Relaxed crystal structures

RbTbCdTe3 (Cmcm), relaxed in r2SCAN:
{"group": "Cmcm", "cell": {"a": 4.518, "b": 16.391, "c": 11.854}, "sites": [["Rb", "4c", 0, 0.2484, 0.25], ["Tb", "4a", 0, 0, 0], ["Cd", "4c", 0, 0.5374, 0.25], ["Te", "4c", 0, 0.9301, 0.25], ["Te", "8f", 0, 0.373, 0.5497]]}

RbCd4S4Br (P3m1), relaxed in r2SCAN:
{"group": "P3m1", "cell": {"a": 4.185, "c": 18.196}, "sites": [["Br", "1a", 0, 0, 0], ["Cd", "1a", 0, 0, 0.1449], ["S", "1b", "1/3", "2/3", 0.1883], ["Cd", "1b", "1/3", "2/3", 0.3286], ["S", "1c", "2/3", "1/3", 0.3733], ["Cd", "1c", "2/3", "1/3", 0.5136], ["S", "1a", 0, 0, 0.5581], ["Cd", "1a", 0, 0, 0.6978], ["S", "1b", "1/3", "2/3", 0.7485], ["Rb", "1c", "2/3", "1/3", 0.877]]}

RbLiCd3S4 (R3m), relaxed in r2SCAN:
{"group": "R3m", "cell": {"a": 4.179, "c": 44.501}, "sites": [["S", "3a", 0, 0, 0], ["Li", "3a", 0, 0, 0.3437], ["Cd", "3a", 0, 0, 0.0564], ["S", "3a", 0, 0, 0.4088], ["Cd", "3a", 0, 0, 0.4663], ["S", "3a", 0, 0, 0.8177], ["Cd", "3a", 0, 0, 0.875], ["S", "3a", 0, 0, 0.229], ["Rb", "3a", 0, 0, 0.6153]]}

RbCuCd3S4 (R3m), relaxed in r2SCAN:
{"group": "R3m", "cell": {"a": 4.082, "c": 45.666}, "sites": [["S", "3a", 0, 0, 0], ["Cu", "3a", 0, 0, 0.3368], ["Cd", "3a", 0, 0, 0.0559], ["S", "3a", 0, 0, 0.4098], ["Cd", "3a", 0, 0, 0.4654], ["S", "3a", 0, 0, 0.8186], ["Cd", "3a", 0, 0, 0.8739], ["S", "3a", 0, 0, 0.2292], ["Rb", "3a", 0, 0, 0.6136]]}

RbCd4S4Cl (P3m1), relaxed in r2SCAN:
{"group": "P3m1", "cell": {"a": 4.18, "c": 17.884}, "sites": [["Cl", "1a", 0, 0, 0], ["Cd", "1a", 0, 0, 0.1407], ["S", "1b", "1/3", "2/3", 0.1843], ["Cd", "1b", "1/3", "2/3", 0.3273], ["S", "1c", "2/3", "1/3", 0.3726], ["Cd", "1c", "2/3", "1/3", 0.5157], ["S", "1a", 0, 0, 0.5608], ["Cd", "1a", 0, 0, 0.7032], ["S", "1b", "1/3", "2/3", 0.7546], ["Rb", "1c", "2/3", "1/3", 0.8863]]}

RbLiCd3S4 (P3m1), relaxed in r2SCAN:
{"group": "P3m1", "cell": {"a": 4.182, "c": 14.8}, "sites": [["S", "1a", 0, 0, 0], ["Li", "1b", "1/3", "2/3", 0.0311], ["Cd", "1a", 0, 0, 0.1698], ["S", "1b", "1/3", "2/3", 0.2263], ["Cd", "1b", "1/3", "2/3", 0.3994], ["S", "1a", 0, 0, 0.4531], ["Cd", "1a", 0, 0, 0.6253], ["S", "1b", "1/3", "2/3", 0.6869], ["Rb", "1c", "2/3", "1/3", 0.8463]]}

RbLiCd3S4 (Cm), relaxed in r2SCAN:
{"group": "Cm", "cell": {"a": 14.812, "b": 4.158, "c": 10.543, "beta": 136.12}, "sites": [["Rb", "2a", 0, 0, 0], ["Li", "2a", 0.3617, 0, 0.1813], ["Cd", "2a", 0.149, 0, 0.5206], ["Cd", "2a", 0.6423, 0, 0.8418], ["Cd", "2a", 0.8138, 0, 0.4493], ["S", "2a", 0.2327, 0, 0.8253], ["S", "2a", 0.4036, 0, 0.6515], ["S", "2a", 0.7862, 0, 0.1889], ["S", "2a", 0.5868, 0, 0.3384]]}

RbLiCd3S4 (Cm), relaxed in r2SCAN:
{"group": "Cm", "cell": {"a": 15.168, "b": 4.208, "c": 10.38, "beta": 137.63}, "sites": [["Rb", "2a", 0, 0, 0], ["Li", "2a", 0.3908, 0, 0.1897], ["Cd", "2a", 0.1119, 0, 0.4886], ["Cd", "2a", 0.6755, 0, 0.8733], ["Cd", "2a", 0.8471, 0, 0.4924], ["S", "2a", 0.2527, 0, 0.839], ["S", "2a", 0.4458, 0, 0.6982], ["S", "2a", 0.8523, 0, 0.2541], ["S", "2a", 0.6195, 0, 0.3576]]}
